Relaxed crystal structures

CaFeO4 (I41/a), relaxed in r2SCAN:
{"group": "I4_1/a", "origin": 2, "cell": {"a": 4.995, "c": 11.772}, "sites": [["Ca", "4a", 0, 0.25, 0.125], ["Fe", "4b", 0, 0.25, 0.625], ["O", "16f", 0.123, 0.0036, 0.7011]]}
